Relaxed structures from a DFT study of F on O's site next to F on O's site in HfO2 (Pca21)

They can include metastable forms and reference structures, such as a clean host or a free molecule. Learned potentials proposed many of the starting structures, and made any amorphous part.

A periodic cell (F2Hf48O94, charge +2), relaxed in HSE06:
144
Lattice="-5.245 -10.0681 5.0615 -5.245 5.0341 -10.1229 5.245 -5.0341 -10.1229" pbc="T T T"
Hf -0.217 -0.983 -17.767
O -1.428 0.119 -16.452
O -1.351 -4.788 -16.435
O -3.28 -2.838 -15.909
F -0.67 -2.186 -15.895
Hf -2.437 -6.196 -15.181
Hf 0.245 -3.983 -15.128
Hf -2.555 -1.125 -15.122
O -3.825 -5.219 -13.92
O -1.198 -4.87 -13.9
O -3.854 -0.171 -13.898
O -1.227 0.182 -13.921
O -4.547 -7.91 -13.375
O -1.922 -7.216 -13.373
O 0.72 -2.86 -13.399
O -4.518 -2.849 -13.395
O -1.895 -2.189 -13.419
Hf -5.416 -6.206 -12.652
Hf -2.798 -8.886 -12.642
Hf -0.18 -6.237 -12.617
Hf -2.784 -3.862 -12.645
Hf 2.469 -3.85 -12.63
Hf -0.171 -1.179 -12.641
Hf -2.787 1.201 -12.624
O -4.073 -10.253 -11.377
O -1.43 -9.895 -11.384
O -4.03 -5.221 -11.389
O 1.219 -5.227 -11.384
O -1.408 -4.852 -11.378
O 3.841 -4.854 -11.377
O -4.04 -0.209 -11.398
O -1.415 0.183 -11.377
O -5.963 -7.22 -10.851
O -3.328 -2.853 -10.855
O -3.328 -7.898 -10.839
O -0.712 -7.215 -10.833
O 1.915 -2.858 -10.843
O -5.958 -2.166 -10.842
O -0.717 -2.178 -10.847
O -3.359 2.165 -10.807
Hf -5.116 1.111 -10.211
Hf -2.463 -11.254 -10.113
Hf -5.07 -8.868 -10.085
Hf 0.168 -8.9 -10.112
Hf -2.458 -6.205 -10.107
Hf 2.779 -6.213 -10.117
Hf -5.07 -3.857 -10.125
Hf 0.167 -3.867 -10.122
Hf -2.455 -1.177 -10.104
O -3.839 -10.257 -8.852
O -1.213 -9.884 -8.86
O -3.841 -5.211 -8.855
O -6.458 -4.834 -8.858
O -1.218 -4.839 -8.852
O 3.999 -4.768 -8.868
O -3.834 -0.076 -8.854
O -6.443 0.215 -8.857
O 1.409 -5.224 -8.842
O -1.195 0.183 -8.843
O -1.906 -12.245 -8.321
O -4.535 -7.889 -8.308
O 0.733 -7.885 -8.313
O -7.162 -7.199 -8.304
O -1.911 -7.206 -8.305
O 3.397 -7.18 -8.271
O 0.7 -2.865 -8.314
O -4.52 -2.827 -8.333
O -1.922 -2.151 -8.296
O -7.156 -2.148 -8.301
F -4.584 2.214 -8.259
Hf -0.163 -11.23 -7.592
Hf -2.787 -8.895 -7.583
Hf 2.459 -8.881 -7.593
Hf -5.413 -6.194 -7.587
Hf -0.176 -6.206 -7.583
Hf -8.028 -3.854 -7.592
Hf -2.79 -3.857 -7.584
Hf 2.42 -3.825 -7.577
Hf -5.409 -1.171 -7.591
Hf -0.147 -1.177 -7.589
Hf -2.69 1.127 -7.541
O -4.029 -10.257 -6.324
O 1.246 -10.24 -6.334
O -1.395 -9.874 -6.33
O -9.26 -5.21 -6.325
O -4.035 -5.221 -6.328
O 1.189 -5.205 -6.304
O -6.643 -4.833 -6.328
O -1.415 -4.844 -6.321
O -3.977 -0.226 -6.325
O -1.382 0.177 -6.309
O -0.707 -12.227 -5.792
O -3.331 -7.898 -5.779
O -5.969 -7.208 -5.784
O -0.695 -7.203 -5.772
O -8.564 -2.851 -5.776
O -3.325 -2.883 -5.761
O 1.912 -2.866 -5.762
O -0.699 -2.172 -5.778
O -5.939 -2.15 -5.783
O -3.387 2.176 -5.819
Hf 0.182 -13.891 -5.087
Hf -2.452 -11.231 -5.058
Hf -5.069 -8.889 -5.059
Hf 0.18 -8.894 -5.062
Hf -7.692 -6.205 -5.072
Hf -2.46 -6.208 -5.06
Hf -5.083 -3.863 -5.056
Hf 0.144 -3.851 -5.038
Hf -2.425 -1.218 -5.039
O -3.833 -10.255 -3.794
O -1.203 -9.872 -3.802
O -9.132 -5.253 -3.794
O -3.858 -5.231 -3.8
O -6.488 -4.858 -3.797
O -1.23 -4.854 -3.789
O -3.829 -0.198 -3.793
O -1.21 0.18 -3.784
O -7.219 -7.219 -3.251
O -1.93 -12.219 -3.239
O -4.557 -7.9 -3.244
O -1.927 -7.21 -3.246
O -4.545 -2.87 -3.245
O 0.697 -2.869 -3.216
O -1.911 -2.183 -3.234
Hf -2.796 -8.898 -2.524
Hf -5.434 -6.215 -2.525
Hf -0.193 -6.239 -2.533
Hf -2.815 -3.87 -2.535
Hf -0.163 -1.17 -2.508
O -4.023 -10.259 -1.257
O -1.402 -9.878 -1.267
O -4.044 -5.229 -1.267
O -1.41 -4.843 -1.266
O -3.332 -7.896 -0.711
O -5.983 -7.235 -0.735
O -3.324 -2.866 -0.715
O -0.694 -2.163 -0.673
Hf -2.451 -11.235 0.004
Hf -5.063 -8.894 0.024
Hf -2.464 -6.219 0.011
O -3.833 -10.257 1.274
O -3.832 -5.215 1.264
O -4.529 -7.889 1.817

A periodic cell (F2Hf48O94), relaxed in HSE06:
144
Lattice="-5.245 -10.0681 5.0615 -5.245 5.0341 -10.1229 5.245 -5.0341 -10.1229" pbc="T T T"
Hf -0.139 -1.151 -17.857
F -0.733 -3.143 -16.756
O -1.419 -0.02 -16.465
O -3.177 -2.888 -15.809
Hf -2.478 -6.196 -15.237
Hf -2.543 -1.128 -15.062
Hf 0.26 -3.862 -15.05
F -0.452 -1.808 -14.959
O -1.243 -4.813 -13.982
O -3.858 -5.224 -13.909
O -3.893 -0.178 -13.898
O -1.284 0.276 -13.9
O -4.529 -7.894 -13.39
O -4.562 -2.864 -13.363
O -1.91 -7.192 -13.337
O 0.716 -2.949 -13.181
O -2.039 -2.094 -13.176
Hf -2.783 -8.877 -12.65
Hf -5.418 -6.222 -12.656
Hf -0.188 -6.221 -12.651
Hf -0.202 -1.183 -12.666
Hf -2.825 -3.872 -12.625
Hf 2.495 -3.858 -12.602
Hf -2.797 1.194 -12.642
O -4.055 -10.284 -11.427
O -1.406 -9.875 -11.385
O -4.043 -5.24 -11.374
O 1.222 -5.24 -11.385
O -1.409 -4.856 -11.407
O 3.871 -4.851 -11.383
O -4.032 -0.2 -11.383
O -1.396 0.189 -11.383
O -5.971 -7.279 -10.871
O -3.318 2.171 -10.882
O -3.33 -7.921 -10.83
O -0.691 -7.207 -10.823
O -3.332 -2.898 -10.786
O 1.967 -2.902 -10.771
O -5.954 -2.188 -10.843
O -0.678 -2.159 -10.797
Hf -2.434 -11.227 -10.126
Hf -5.076 -8.935 -10.121
Hf 0.202 -8.889 -10.085
Hf -2.449 -6.221 -10.117
Hf 2.79 -6.221 -10.141
Hf -5.085 -3.867 -10.095
Hf 0.183 -3.864 -10.119
Hf -2.451 -1.185 -10.126
Hf -5.063 1.166 -10.123
O -3.835 -10.263 -8.864
O -1.202 -9.886 -8.856
O -3.832 -5.248 -8.85
O -6.456 -4.881 -8.862
O -1.211 -4.858 -8.868
O 4.052 -4.816 -8.874
O -1.22 0.189 -8.855
O 1.417 -5.23 -8.847
O -3.829 -0.187 -8.849
O -6.428 0.202 -8.779
O -4.417 2.267 -8.48
O 3.34 -7.183 -8.412
O -7.143 -2.227 -8.357
O -1.917 -12.237 -8.31
O -4.542 -7.912 -8.321
O 0.741 -7.919 -8.257
O -7.172 -7.184 -8.295
O -1.905 -7.221 -8.307
O -4.564 -2.905 -8.272
O 0.707 -2.889 -8.278
O -1.926 -2.175 -8.302
Hf -0.15 -11.232 -7.591
Hf -2.793 -8.906 -7.588
Hf -5.408 -6.223 -7.585
Hf -0.159 -6.225 -7.596
Hf -8.034 -3.884 -7.607
Hf -2.799 -3.869 -7.594
Hf 2.459 -3.883 -7.577
Hf -0.178 -1.185 -7.601
Hf -2.804 1.173 -7.6
Hf 2.562 -8.918 -7.525
Hf -5.447 -1.196 -7.534
O -4.03 -10.279 -6.339
O 1.218 -10.224 -6.312
O -1.402 -9.877 -6.328
O -9.264 -5.235 -6.341
O -4.026 -5.234 -6.318
O 1.201 -5.242 -6.303
O -1.413 -4.854 -6.326
O -6.647 -4.848 -6.324
O -4.077 -0.163 -6.308
O -1.428 0.185 -6.328
O -0.694 -12.226 -5.791
O -3.321 -7.909 -5.785
O -5.944 -7.213 -5.775
O -0.672 -7.203 -5.765
O -8.574 -2.864 -5.823
O -3.332 -2.864 -5.784
O 1.931 -2.91 -5.765
O -0.705 -2.168 -5.784
O -3.363 2.207 -5.782
O -5.953 -2.157 -5.732
Hf 0.192 -13.908 -5.091
Hf -2.45 -11.244 -5.056
Hf -5.075 -8.912 -5.063
Hf -7.691 -6.229 -5.057
Hf -2.453 -6.218 -5.056
Hf -5.076 -3.869 -5.055
Hf 0.141 -3.86 -5.065
Hf -2.451 -1.19 -5.062
Hf 0.174 -8.9 -5.042
O -3.842 -10.269 -3.801
O -1.218 -9.884 -3.801
O -9.079 -5.198 -3.824
O -3.84 -5.229 -3.791
O -6.46 -4.846 -3.793
O -1.232 -4.847 -3.784
O -3.825 -0.187 -3.792
O -1.212 0.18 -3.797
O -4.536 -7.906 -3.252
O 0.704 -2.859 -3.275
O -1.92 -2.178 -3.263
O -1.922 -12.247 -3.24
O -7.137 -7.209 -3.245
O -1.928 -7.214 -3.248
O -4.534 -2.862 -3.249
Hf -2.801 -8.906 -2.525
Hf -5.409 -6.212 -2.524
Hf -0.199 -6.219 -2.506
Hf -2.798 -3.865 -2.52
Hf -0.163 -1.185 -2.537
O -4.04 -10.272 -1.271
O -1.416 -9.909 -1.262
O -4.035 -5.226 -1.25
O -1.42 -4.86 -1.234
O -0.705 -2.192 -0.761
O -3.336 -7.9 -0.728
O -5.959 -7.213 -0.718
O -3.332 -2.866 -0.731
Hf -2.453 -11.267 0.003
Hf -5.081 -8.903 0
Hf -2.459 -6.229 0.024
O -3.837 -10.261 1.247
O -3.803 -5.229 1.288
O -4.541 -7.901 1.802

A periodic cell (F2Hf48O94, charge +2), relaxed in DD-r2SCAN (21.2% exact exchange):
144
Lattice="-5.2256 -10.0338 5.043 -5.2256 5.0169 -10.086 5.2256 -5.0169 -10.086" pbc="T T T"
Hf -0.213 -0.984 -17.704
O -1.34 -4.765 -16.38
O -1.412 0.126 -16.393
O -3.262 -2.836 -15.842
F -0.665 -2.17 -15.831
Hf -2.43 -6.174 -15.129
Hf 0.24 -3.967 -15.077
Hf -2.543 -1.121 -15.072
O -3.819 -5.207 -13.873
O -1.202 -4.847 -13.853
O -3.846 -0.177 -13.852
O -1.229 0.187 -13.873
O -1.892 -2.176 -13.364
O -4.536 -7.891 -13.316
O -1.921 -7.184 -13.315
O 0.712 -2.856 -13.343
O -4.507 -2.847 -13.336
Hf -2.785 -8.858 -12.599
Hf -5.394 -6.183 -12.609
Hf -0.178 -6.212 -12.575
Hf -2.773 -3.852 -12.603
Hf 2.46 -3.839 -12.586
Hf -0.168 -1.173 -12.597
Hf -2.775 1.194 -12.581
O -4.007 -5.209 -11.351
O -4.016 -0.213 -11.359
O -4.05 -10.224 -11.34
O -1.416 -9.855 -11.346
O 1.222 -5.214 -11.346
O -1.395 -4.829 -11.341
O 3.834 -4.831 -11.338
O -1.402 0.188 -11.339
O -3.309 -7.879 -10.79
O -5.934 -7.188 -10.803
O -0.702 -7.182 -10.785
O -3.309 -2.85 -10.807
O 1.914 -2.854 -10.795
O -5.929 -2.151 -10.793
O -0.708 -2.163 -10.798
O -3.338 2.151 -10.758
Hf -5.095 1.109 -10.174
Hf -2.454 -11.212 -10.08
Hf 0.167 -8.871 -10.079
Hf -5.052 -8.84 -10.052
Hf -2.449 -6.182 -10.074
Hf 2.769 -6.19 -10.083
Hf 0.166 -3.855 -10.087
Hf -5.052 -3.846 -10.091
Hf -2.447 -1.171 -10.07
O -3.832 -10.227 -8.823
O -1.216 -9.844 -8.831
O -3.834 -5.198 -8.826
O 1.399 -5.211 -8.813
O -6.441 -4.812 -8.83
O -1.22 -4.817 -8.823
O 3.979 -4.751 -8.837
O -3.827 -0.082 -8.824
O -6.426 0.221 -8.828
O -1.197 0.188 -8.815
O -1.906 -12.196 -8.283
O -4.525 -7.87 -8.269
O 0.724 -7.864 -8.274
O -7.142 -7.166 -8.264
O -1.91 -7.173 -8.265
O 0.692 -2.862 -8.273
O -4.509 -2.825 -8.293
O -7.136 -2.133 -8.261
O -1.921 -2.136 -8.256
O 3.38 -7.152 -8.232
F -4.57 2.197 -8.221
Hf -0.162 -11.19 -7.567
Hf -2.776 -8.866 -7.558
Hf 2.45 -8.854 -7.569
Hf -5.391 -6.171 -7.563
Hf -0.174 -6.182 -7.558
Hf -7.997 -3.842 -7.567
Hf -2.778 -3.846 -7.56
Hf 2.413 -3.814 -7.551
Hf -5.388 -1.165 -7.566
Hf -0.146 -1.171 -7.564
Hf -2.683 1.124 -7.519
O -4.006 -10.227 -6.304
O 1.249 -10.212 -6.314
O -1.382 -9.834 -6.311
O -9.219 -5.198 -6.306
O -4.012 -5.207 -6.308
O 1.193 -5.193 -6.286
O -6.611 -4.811 -6.309
O -1.402 -4.821 -6.302
O -3.958 -0.228 -6.304
O -1.372 0.183 -6.289
O -0.697 -12.178 -5.761
O -5.939 -7.176 -5.754
O -5.91 -2.134 -5.753
O -3.373 2.167 -5.793
O -3.312 -7.878 -5.749
O -0.685 -7.17 -5.741
O -3.306 -2.878 -5.731
O 1.912 -2.864 -5.731
O -8.525 -2.849 -5.745
O -0.689 -2.156 -5.747
Hf 0.18 -13.847 -5.071
Hf -7.664 -6.182 -5.057
Hf -2.443 -11.191 -5.042
Hf -5.05 -8.86 -5.043
Hf 0.179 -8.865 -5.046
Hf -2.451 -6.185 -5.044
Hf -5.064 -3.851 -5.041
Hf 0.144 -3.839 -5.023
Hf -2.417 -1.21 -5.023
O -3.826 -10.225 -3.783
O -1.206 -9.833 -3.792
O -9.103 -5.241 -3.785
O -3.85 -5.219 -3.789
O -6.47 -4.834 -3.787
O -1.232 -4.831 -3.779
O -3.823 -0.203 -3.782
O -1.213 0.186 -3.773
O -1.928 -12.171 -3.219
O -4.546 -7.88 -3.223
O -7.198 -7.186 -3.231
O -1.926 -7.178 -3.225
O -4.535 -2.868 -3.224
O 0.688 -2.868 -3.194
O -1.91 -2.167 -3.212
Hf -2.784 -8.869 -2.518
Hf -5.412 -6.191 -2.519
Hf -0.19 -6.214 -2.527
Hf -2.803 -3.859 -2.528
Hf -0.161 -1.164 -2.502
O -4.002 -10.229 -1.256
O -1.39 -9.839 -1.266
O -4.021 -5.217 -1.266
O -1.398 -4.821 -1.266
O -3.313 -7.877 -0.699
O -5.955 -7.203 -0.724
O -3.304 -2.864 -0.702
O -0.684 -2.147 -0.659
Hf -2.442 -11.194 0.002
Hf -5.046 -8.865 0.02
Hf -2.455 -6.195 0.007
O -3.827 -10.228 1.266
O -3.826 -5.203 1.256
O -4.519 -7.87 1.819

A periodic cell (F2Hf48O94), relaxed in DD-r2SCAN (21.2% exact exchange):
144
Lattice="-5.2256 -10.0338 5.043 -5.2256 5.0169 -10.086 5.2256 -5.0169 -10.086" pbc="T T T"
Hf -0.141 -1.141 -17.79
F -0.734 -3.109 -16.69
O -1.407 -0.008 -16.403
O -3.161 -2.877 -15.738
Hf -2.471 -6.164 -15.182
Hf 0.253 -3.837 -14.995
Hf -2.535 -1.115 -15.007
F -0.45 -1.789 -14.894
O -3.853 -5.203 -13.86
O -1.249 -4.781 -13.932
O -1.287 0.287 -13.852
O -3.887 -0.175 -13.85
O -4.52 -7.866 -13.33
O -1.91 -7.151 -13.276
O -4.552 -2.852 -13.303
O 0.703 -2.938 -13.122
O -2.037 -2.072 -13.117
Hf -2.773 -8.84 -12.605
Hf -5.399 -6.19 -12.611
Hf -0.186 -6.189 -12.606
Hf -2.815 -3.852 -12.582
Hf 2.485 -3.839 -12.557
Hf -0.201 -1.168 -12.621
Hf -2.789 1.197 -12.596
O -4.034 -10.248 -11.385
O -1.397 -4.824 -11.367
O -1.394 -9.827 -11.344
O -4.022 -5.22 -11.335
O 1.223 -5.219 -11.346
O 3.862 -4.82 -11.343
O -4.012 -0.197 -11.343
O -1.385 0.202 -11.344
O -3.314 -7.894 -10.779
O -5.945 -7.239 -10.822
O -0.684 -7.166 -10.772
O -5.927 -2.165 -10.794
O -3.301 2.165 -10.832
O -3.314 -2.888 -10.736
O 1.964 -2.89 -10.722
O -0.671 -2.135 -10.745
Hf -2.427 -11.176 -10.09
Hf -5.061 -8.899 -10.086
Hf -2.442 -6.19 -10.082
Hf 2.778 -6.189 -10.105
Hf -5.068 -3.848 -10.06
Hf 0.179 -3.845 -10.085
Hf -2.445 -1.171 -10.09
Hf -5.046 1.167 -10.088
Hf 0.199 -8.852 -10.048
O -3.829 -10.224 -8.832
O -1.206 -9.838 -8.824
O -3.827 -5.227 -8.821
O 1.403 -5.208 -8.817
O -6.441 -4.851 -8.832
O -1.216 -4.827 -8.838
O 4.028 -4.788 -8.841
O -3.823 -0.185 -8.817
O -1.225 0.203 -8.825
O -6.409 0.215 -8.746
O 3.319 -7.145 -8.375
O -4.406 2.261 -8.443
O -1.919 -12.179 -8.268
O -4.534 -7.884 -8.279
O -1.906 -7.18 -8.267
O -7.154 -7.144 -8.254
O -7.123 -2.206 -8.318
O -1.926 -2.152 -8.261
O 0.732 -7.89 -8.214
O -4.554 -2.894 -8.232
O 0.697 -2.878 -8.237
Hf -0.151 -11.183 -7.564
Hf -2.784 -8.868 -7.561
Hf -5.389 -6.192 -7.558
Hf -0.159 -6.193 -7.569
Hf -8.005 -3.864 -7.58
Hf -2.79 -3.85 -7.569
Hf 2.449 -3.864 -7.55
Hf -0.179 -1.171 -7.574
Hf -2.796 1.177 -7.573
Hf 2.553 -8.88 -7.494
Hf -5.427 -1.182 -7.507
O -4.009 -10.241 -6.317
O 1.214 -10.183 -6.291
O -1.393 -9.829 -6.306
O -9.225 -5.215 -6.318
O -4.005 -5.213 -6.297
O 1.203 -5.222 -6.282
O -6.617 -4.818 -6.302
O -1.402 -4.823 -6.305
O -4.062 -0.152 -6.286
O -1.42 0.198 -6.306
O -0.687 -12.169 -5.758
O -3.305 -7.88 -5.753
O -8.538 -2.852 -5.793
O -3.316 -2.85 -5.755
O -0.698 -2.144 -5.751
O -3.351 2.206 -5.751
O -5.917 -7.172 -5.743
O -0.665 -7.162 -5.733
O 1.928 -2.899 -5.733
O -5.927 -2.135 -5.701
Hf 0.189 -13.855 -5.072
Hf -2.444 -11.196 -5.039
Hf -5.059 -8.874 -5.045
Hf 0.169 -8.863 -5.025
Hf -7.665 -6.197 -5.04
Hf -2.446 -6.186 -5.039
Hf -5.06 -3.849 -5.039
Hf 0.139 -3.84 -5.048
Hf -2.445 -1.174 -5.044
O -3.837 -10.231 -3.788
O -1.223 -9.836 -3.788
O -9.053 -5.176 -3.811
O -3.834 -5.207 -3.779
O -6.445 -4.815 -3.78
O -1.235 -4.817 -3.772
O -3.822 -0.183 -3.78
O -1.218 0.195 -3.785
O 0.693 -2.848 -3.253
O -1.923 -12.191 -3.217
O -4.527 -7.878 -3.229
O -7.118 -7.168 -3.222
O -1.928 -7.174 -3.226
O -4.524 -2.851 -3.227
O -1.922 -2.154 -3.241
Hf -2.791 -8.869 -2.516
Hf -5.39 -6.18 -2.516
Hf -0.199 -6.187 -2.498
Hf -2.789 -3.844 -2.511
Hf -0.164 -1.17 -2.529
O -4.019 -10.234 -1.268
O -1.405 -9.861 -1.259
O -4.014 -5.205 -1.246
O -1.409 -4.83 -1.231
O -3.319 -7.872 -0.715
O -5.933 -7.173 -0.705
O -3.316 -2.854 -0.719
O -0.698 -2.169 -0.749
Hf -2.447 -11.218 0.001
Hf -5.065 -8.865 -0.001
Hf -2.451 -6.197 0.024
O -3.832 -10.223 1.241
O -3.796 -5.207 1.283
O -4.532 -7.872 1.806

A periodic cell (F2Hf48O94, charge +2), relaxed in r2SCAN:
144
Lattice="-5.2462 -10.0603 5.0588 -5.2462 5.0301 -10.1176 5.2462 -5.0301 -10.1176" pbc="T T T"
Hf -0.217 -0.983 -17.762
O -1.349 -4.777 -16.429
O -1.422 0.127 -16.444
O -3.273 -2.843 -15.89
F -0.665 -2.177 -15.877
Hf -2.438 -6.189 -15.179
Hf 0.243 -3.981 -15.126
Hf -2.553 -1.124 -15.121
O -3.83 -5.223 -13.915
O -1.203 -4.858 -13.894
O -3.857 -0.178 -13.893
O -1.229 0.189 -13.915
O -4.555 -7.91 -13.359
O -1.93 -7.204 -13.356
O -4.528 -2.855 -13.377
O 0.713 -2.863 -13.384
O -1.903 -2.181 -13.402
Hf -5.416 -6.199 -12.651
Hf -2.798 -8.882 -12.641
Hf -0.179 -6.229 -12.616
Hf -2.784 -3.862 -12.644
Hf 2.47 -3.849 -12.629
Hf -0.17 -1.176 -12.639
Hf -2.787 1.198 -12.623
O -4.07 -10.254 -11.372
O -1.426 -9.879 -11.38
O -4.028 -5.225 -11.384
O 1.222 -5.229 -11.38
O -1.405 -4.84 -11.374
O 3.845 -4.842 -11.373
O -4.036 -0.217 -11.393
O -1.412 0.19 -11.373
O -3.32 -7.899 -10.824
O -5.956 -7.208 -10.836
O -0.703 -7.201 -10.817
O -3.32 -2.858 -10.84
O 1.924 -2.861 -10.828
O -5.951 -2.157 -10.826
O -0.709 -2.169 -10.831
O -3.35 2.157 -10.792
Hf -5.115 1.11 -10.208
Hf -2.463 -11.241 -10.114
Hf -5.07 -8.863 -10.086
Hf 0.169 -8.895 -10.113
Hf -2.458 -6.199 -10.107
Hf 2.78 -6.206 -10.117
Hf -5.071 -3.856 -10.125
Hf 0.167 -3.865 -10.122
Hf -2.456 -1.174 -10.104
O -1.216 -9.868 -8.857
O -3.844 -5.214 -8.852
O -6.462 -4.823 -8.855
O 3.997 -4.757 -8.865
O -3.838 -0.083 -8.851
O -6.446 0.223 -8.853
O -3.841 -10.255 -8.848
O 1.408 -5.227 -8.839
O -1.22 -4.827 -8.848
O -1.197 0.19 -8.841
O -1.915 -12.228 -8.307
O -4.545 -7.889 -8.295
O 0.726 -7.885 -8.299
O -7.171 -7.186 -8.29
O -1.92 -7.193 -8.291
O 3.391 -7.17 -8.257
O 0.693 -2.869 -8.3
O -4.529 -2.832 -8.319
O -7.166 -2.139 -8.287
O -1.931 -2.142 -8.281
F -4.59 2.203 -8.244
Hf -0.162 -11.218 -7.593
Hf -2.787 -8.889 -7.584
Hf 2.46 -8.876 -7.594
Hf -5.413 -6.187 -7.589
Hf -0.175 -6.199 -7.584
Hf -8.029 -3.852 -7.593
Hf -2.79 -3.856 -7.586
Hf 2.421 -3.823 -7.578
Hf -5.41 -1.168 -7.592
Hf -0.147 -1.174 -7.591
Hf -2.693 1.127 -7.544
O -4.026 -10.255 -6.322
O 1.25 -10.24 -6.332
O -1.392 -9.858 -6.329
O -9.259 -5.213 -6.324
O -4.032 -5.223 -6.326
O 1.192 -5.208 -6.304
O -6.642 -4.822 -6.327
O -1.412 -4.832 -6.32
O -3.977 -0.233 -6.323
O -1.381 0.185 -6.307
O -0.698 -12.21 -5.779
O -3.323 -7.898 -5.766
O -5.961 -7.195 -5.771
O -0.687 -7.19 -5.759
O -8.557 -2.855 -5.763
O -0.69 -2.162 -5.765
O -5.932 -2.141 -5.771
O -3.382 2.17 -5.807
O -3.317 -2.886 -5.748
O 1.922 -2.871 -5.749
Hf 0.183 -13.882 -5.09
Hf -2.452 -11.22 -5.061
Hf -5.07 -8.883 -5.061
Hf 0.18 -8.889 -5.064
Hf -7.694 -6.199 -5.075
Hf -2.46 -6.201 -5.063
Hf -5.084 -3.861 -5.059
Hf 0.145 -3.85 -5.041
Hf -2.425 -1.215 -5.041
O -3.837 -10.254 -3.793
O -1.206 -9.857 -3.802
O -9.135 -5.256 -3.795
O -3.861 -5.234 -3.8
O -6.492 -4.846 -3.797
O -1.232 -4.842 -3.789
O -3.834 -0.205 -3.793
O -1.213 0.188 -3.783
O -1.938 -12.202 -3.228
O -4.565 -7.9 -3.232
O -7.228 -7.206 -3.24
O -1.936 -7.197 -3.235
O -4.554 -2.875 -3.234
O 0.689 -2.874 -3.204
O -1.92 -2.173 -3.222
Hf -2.796 -8.893 -2.528
Hf -5.434 -6.208 -2.529
Hf -0.193 -6.231 -2.537
Hf -2.815 -3.869 -2.539
Hf -0.163 -1.166 -2.512
O -4.022 -10.257 -1.258
O -1.4 -9.863 -1.268
O -4.041 -5.232 -1.268
O -1.408 -4.832 -1.268
O -3.324 -7.896 -0.701
O -5.975 -7.221 -0.724
O -3.316 -2.87 -0.705
O -0.685 -2.154 -0.661
Hf -2.452 -11.224 -0.001
Hf -5.065 -8.888 0.018
Hf -2.464 -6.211 0.005
O -3.837 -10.257 1.272
O -3.836 -5.218 1.262
O -4.538 -7.89 1.826
